Relaxed structures: P63/mmc Re(10-10) on Cmcm DyCl3(010)

8 cells of Re(10-10) on 3 of DyCl3(010), with [0001] along [001]; the film is strained by +3.0% and −4.9% in the plane and +1.1% along its normal. The learned potential PET-MAD placed the film on the substrate, for up to three pairs of terminations. DFT then relaxed up to 6 Å on each side of the interface, with the rest of the substrate held and the rest of the film rigid, and the same atoms of each slab alone.

The interface (Cl72Dy24Re80), relaxed in r2SCAN+rVV10:
176
Lattice="0 8.4633 0 -11.3307 0 0 0 0 48" pbc="T T F"
Cl -9.442 2.116 6.887
Cl -5.665 2.116 6.887
Cl -1.889 2.116 6.887
Cl -7.554 4.809 7.619
Cl -3.777 4.809 7.619
Cl 0 4.809 7.619
Cl -7.553 7.885 7.618
Cl -3.776 7.885 7.618
Cl 0 7.885 7.618
Dy -7.554 2.116 8.732
Dy -3.777 2.116 8.732
Dy 0 2.116 8.732
Dy -9.444 6.348 8.952
Dy -5.667 6.348 8.952
Dy -1.89 6.348 8.952
Cl -9.442 0.564 10.042
Cl -5.665 0.564 10.042
Cl -1.888 0.564 10.042
Cl -9.442 3.667 10.042
Cl -5.665 3.667 10.042
Cl -1.888 3.667 10.042
Cl -7.554 6.349 10.798
Cl -3.777 6.349 10.798
Cl 0 6.349 10.798
Cl -7.554 2.116 12.806
Cl -3.777 2.116 12.806
Cl 0 2.116 12.806
Cl -9.442 4.795 13.535
Cl -5.665 4.795 13.535
Cl -1.889 4.795 13.535
Cl -9.442 7.9 13.535
Cl -5.665 7.9 13.535
Cl -1.889 7.9 13.535
Dy -9.442 2.116 14.662
Dy -5.665 2.116 14.662
Dy -1.889 2.116 14.662
Dy -7.554 6.348 14.823
Dy -3.777 6.348 14.823
Dy 0 6.348 14.823
Cl -7.554 0.564 15.95
Cl -3.777 0.564 15.95
Cl 0 0.564 15.95
Cl -7.554 3.668 15.95
Cl -3.777 3.668 15.95
Cl 0 3.668 15.95
Cl -9.442 6.348 16.678
Cl -5.665 6.348 16.678
Cl -1.889 6.348 16.678
Cl -9.442 2.116 18.705
Cl -5.665 2.116 18.705
Cl -1.889 2.116 18.705
Cl -7.554 4.795 19.434
Cl -3.777 4.795 19.434
Cl 0 4.795 19.434
Cl -7.554 7.9 19.434
Cl -3.777 7.9 19.434
Cl 0 7.9 19.434
Dy -7.554 2.116 20.561
Dy -3.777 2.116 20.561
Dy 0 2.116 20.561
Dy -9.442 6.348 20.722
Dy -5.665 6.348 20.722
Dy -1.889 6.348 20.722
Cl -9.442 0.564 21.849
Cl -5.665 0.564 21.849
Cl -1.889 0.564 21.849
Cl -9.442 3.668 21.849
Cl -5.665 3.668 21.849
Cl -1.889 3.668 21.849
Cl -7.554 6.348 22.578
Cl -3.777 6.348 22.578
Cl 0 6.348 22.578
Cl -7.59 2.109 24.549
Cl -3.754 2.107 24.567
Cl -0.025 2.108 24.602
Cl -5.661 4.779 25.241
Cl -5.659 7.903 25.249
Cl -9.487 4.787 25.293
Cl -1.871 4.788 25.315
Cl -9.488 7.895 25.298
Cl -1.872 7.893 25.321
Dy -9.452 2.11 26.444
Dy -5.679 2.11 26.391
Dy -1.905 2.11 26.476
Dy -7.558 6.338 26.469
Dy -3.789 6.337 26.521
Dy -0.01 6.338 26.629
Cl -7.552 0.558 27.678
Cl -3.815 0.556 27.704
Cl -7.552 3.666 27.67
Cl -3.815 3.669 27.697
Cl -0.006 3.675 27.75
Cl -0.005 0.55 27.758
Cl -9.341 6.338 28.428
Cl -5.707 6.34 28.38
Cl -1.976 6.337 28.456
Re -0.154 2.046 31.046
Re -8.67 6.279 31.035
Re -5.814 6.28 31.017
Re -8.652 2.047 31.075
Re -5.818 2.047 31.084
Re -2.986 2.047 31.063
Re -2.963 6.279 31.053
Re -0.157 6.279 31.123
Re -1.573 4.147 31.749
Re -10.068 4.151 31.744
Re -7.237 4.167 31.735
Re -4.403 4.166 31.738
Re -10.069 8.408 31.746
Re -7.237 8.393 31.737
Re -4.402 8.394 31.739
Re -1.573 8.412 31.752
Re -7.235 6.279 33.341
Re -4.405 6.279 33.344
Re -10.072 2.047 33.358
Re -7.238 2.048 33.362
Re -4.402 2.048 33.36
Re -1.569 2.047 33.356
Re -10.063 6.279 33.358
Re -1.578 6.279 33.363
Re -8.651 4.163 34.109
Re -5.821 4.163 34.107
Re -2.99 4.163 34.112
Re -0.154 4.167 34.117
Re -8.651 8.395 34.11
Re -5.821 8.396 34.107
Re -2.99 8.395 34.112
Re -0.154 8.391 34.117
Re -5.821 6.279 35.748
Re -8.652 2.047 35.754
Re -5.821 2.047 35.752
Re -2.989 2.047 35.755
Re -0.156 2.047 35.754
Re -8.651 6.279 35.752
Re -2.99 6.279 35.753
Re -0.155 6.279 35.757
Re -10.069 4.163 36.516
Re -7.236 4.163 36.516
Re -4.403 4.163 36.516
Re -1.571 4.163 36.516
Re -10.069 8.395 36.516
Re -7.236 8.395 36.516
Re -4.403 8.395 36.516
Re -1.571 8.395 36.516
Re -10.07 2.046 38.142
Re -7.237 2.046 38.142
Re -4.404 2.046 38.142
Re -1.572 2.046 38.142
Re -10.07 6.278 38.142
Re -7.237 6.278 38.142
Re -4.404 6.278 38.142
Re -1.572 6.278 38.142
Re -8.653 4.161 38.962
Re -5.821 4.161 38.962
Re -2.988 4.161 38.962
Re -0.155 4.161 38.962
Re -8.653 8.393 38.962
Re -5.821 8.393 38.962
Re -2.988 8.393 38.962
Re -0.155 8.393 38.962
Re -8.656 2.045 40.561
Re -5.824 2.045 40.561
Re -2.991 2.045 40.561
Re -0.158 2.045 40.561
Re -8.656 6.276 40.561
Re -5.824 6.276 40.561
Re -2.991 6.276 40.561
Re -0.158 6.276 40.561
Re -10.068 4.16 41.219
Re -7.236 4.16 41.219
Re -4.403 4.16 41.219
Re -1.57 4.16 41.219
Re -10.068 8.391 41.219
Re -7.236 8.391 41.219
Re -4.403 8.391 41.219
Re -1.57 8.391 41.219

The strained slab of P63/mmc Re(10-10) alone (Re80), relaxed in r2SCAN+rVV10:
80
Lattice="0 8.4633 0 -11.3307 0 0 0 0 24" pbc="T T F"
Re -8.663 2.046 6.944
Re -5.83 2.046 6.944
Re -2.997 2.046 6.944
Re -0.165 2.046 6.944
Re -8.663 6.278 6.944
Re -5.83 6.278 6.944
Re -2.997 6.278 6.944
Re -0.165 6.278 6.944
Re -10.081 4.162 7.601
Re -7.249 4.162 7.601
Re -4.416 4.162 7.601
Re -1.583 4.162 7.601
Re -10.081 8.394 7.601
Re -7.249 8.394 7.601
Re -4.416 8.394 7.601
Re -1.583 8.394 7.601
Re -10.08 2.046 9.225
Re -7.247 2.046 9.225
Re -4.414 2.046 9.225
Re -1.582 2.046 9.225
Re -10.08 6.278 9.225
Re -7.247 6.278 9.225
Re -4.414 6.278 9.225
Re -1.582 6.278 9.225
Re -8.664 4.162 9.98
Re -5.831 4.162 9.98
Re -2.999 4.162 9.98
Re -0.166 4.162 9.98
Re -8.664 8.394 9.98
Re -5.831 8.394 9.98
Re -2.999 8.394 9.98
Re -0.166 8.394 9.98
Re -8.664 2.046 11.623
Re -5.831 2.046 11.623
Re -2.999 2.046 11.623
Re -0.166 2.046 11.623
Re -8.664 6.278 11.623
Re -5.831 6.278 11.623
Re -2.999 6.278 11.623
Re -0.166 6.278 11.623
Re -10.08 4.162 12.387
Re -7.247 4.162 12.387
Re -4.414 4.162 12.387
Re -1.582 4.162 12.387
Re -10.08 8.394 12.387
Re -7.247 8.394 12.387
Re -4.414 8.394 12.387
Re -1.582 8.394 12.387
Re -10.081 2.045 14.013
Re -7.248 2.045 14.013
Re -4.415 2.045 14.013
Re -1.583 2.045 14.013
Re -10.081 6.277 14.013
Re -7.248 6.277 14.013
Re -4.415 6.277 14.013
Re -1.583 6.277 14.013
Re -8.664 4.16 14.833
Re -5.832 4.16 14.833
Re -2.999 4.16 14.833
Re -0.166 4.16 14.833
Re -8.664 8.392 14.833
Re -5.832 8.392 14.833
Re -2.999 8.392 14.833
Re -0.166 8.392 14.833
Re -8.667 2.044 16.432
Re -5.835 2.044 16.432
Re -3.002 2.044 16.432
Re -0.169 2.044 16.432
Re -8.667 6.276 16.432
Re -5.835 6.276 16.432
Re -3.002 6.276 16.432
Re -0.169 6.276 16.432
Re -10.079 4.159 17.09
Re -7.247 4.159 17.09
Re -4.414 4.159 17.09
Re -1.581 4.159 17.09
Re -10.079 8.39 17.09
Re -7.247 8.39 17.09
Re -4.414 8.39 17.09
Re -1.581 8.39 17.09
